Relaxed structures: CsPo

Biaxial strain was applied to CsPo in the (001) plane. Positive strain is tensile. The atoms and the rest of the lattice relaxed, so that the only stress is the imposed one.

CsPo (Pbam), relaxed in PBEsol (VASP):
{"group": "Pbam", "cell": {"a": 6.016, "b": 11.397, "c": 5.215}, "sites": [["Cs", "4g", 0.176, 0.1332, 0], ["Po", "4h", 0.1457, 0.3923, 0.5]]}

CsPo (Pbam), +1% biaxial strain in the (001) plane, relaxed in HSE06 (VASP):
{"group": "Pbam", "cell": {"a": 6.395, "b": 11.995, "c": 5.192}, "sites": [["Cs", "4g", 0.1756, 0.1344, 0], ["Po", "4h", 0.1388, 0.4003, 0.5]]}

CsPo (Pbam), +1% biaxial strain in the (001) plane, relaxed in PBEsol (VASP):
{"group": "Pbam", "cell": {"a": 6.076, "b": 11.511, "c": 5.18}, "sites": [["Cs", "4g", 0.1748, 0.1334, 0], ["Po", "4h", 0.1441, 0.3935, 0.5]]}

CsPo (Pbam), +1% biaxial strain in the (001) plane, relaxed in r2SCAN (VASP):
{"group": "Pbam", "cell": {"a": 6.322, "b": 11.935, "c": 5.217}, "sites": [["Cs", "4g", 0.1729, 0.1343, 0], ["Po", "4h", 0.1398, 0.398, 0.5]]}

CsPo (Pbam), +2% biaxial strain in the (001) plane, relaxed in HSE06 (VASP):
{"group": "Pbam", "cell": {"a": 6.458, "b": 12.114, "c": 5.181}, "sites": [["Cs", "4g", 0.1803, 0.1338, 0], ["Po", "4h", 0.1383, 0.4016, 0.5]]}

CsPo (Pbam), +2% biaxial strain in the (001) plane, relaxed in PBEsol (VASP):
{"group": "Pbam", "cell": {"a": 6.136, "b": 11.625, "c": 5.137}, "sites": [["Cs", "4g", 0.1729, 0.1335, 0], ["Po", "4h", 0.1423, 0.3947, 0.5]]}

CsPo (Pbam), +2% biaxial strain in the (001) plane, relaxed in r2SCAN (VASP):
{"group": "Pbam", "cell": {"a": 6.385, "b": 12.053, "c": 5.186}, "sites": [["Cs", "4g", 0.1727, 0.1345, 0], ["Po", "4h", 0.1389, 0.3992, 0.5]]}

CsPo (Pbam), +3% biaxial strain in the (001) plane, relaxed in HSE06 (VASP):
{"group": "Pbam", "cell": {"a": 6.522, "b": 12.232, "c": 5.16}, "sites": [["Cs", "4g", 0.1813, 0.1334, 0], ["Po", "4h", 0.1373, 0.4026, 0.5]]}

CsPo (Pbam), +3% biaxial strain in the (001) plane, relaxed in PBEsol (VASP):
{"group": "Pbam", "cell": {"a": 6.196, "b": 11.739, "c": 5.102}, "sites": [["Cs", "4g", 0.1722, 0.1337, 0], ["Po", "4h", 0.1411, 0.396, 0.5]]}

CsPo (Pbam), +3% biaxial strain in the (001) plane, relaxed in r2SCAN (VASP):
{"group": "Pbam", "cell": {"a": 6.447, "b": 12.171, "c": 5.158}, "sites": [["Cs", "4g", 0.1726, 0.1344, 0], ["Po", "4h", 0.1377, 0.4003, 0.5]]}

CsPo (Pbam), +3% biaxial strain in the (001) plane, other dimensions held, relaxed in HSE06 (VASP):
{"group": "Pbam", "cell": {"a": 6.522, "b": 12.232, "c": 5.238}, "sites": [["Cs", "4g", 0.1854, 0.1326, 0], ["Po", "4h", 0.1376, 0.4026, 0.5]]}

CsPo (Pbam), +3% biaxial strain in the (001) plane, other dimensions held, relaxed in PBEsol (VASP):
{"group": "Pbam", "cell": {"a": 6.196, "b": 11.739, "c": 5.216}, "sites": [["Cs", "4g", 0.1759, 0.1332, 0], ["Po", "4h", 0.1409, 0.3956, 0.5]]}

CsPo (Pbam), +3% biaxial strain in the (001) plane, other dimensions held, relaxed in r2SCAN (VASP):
{"group": "Pbam", "cell": {"a": 6.447, "b": 12.171, "c": 5.25}, "sites": [["Cs", "4g", 0.1769, 0.1335, 0], ["Po", "4h", 0.138, 0.4003, 0.5]]}
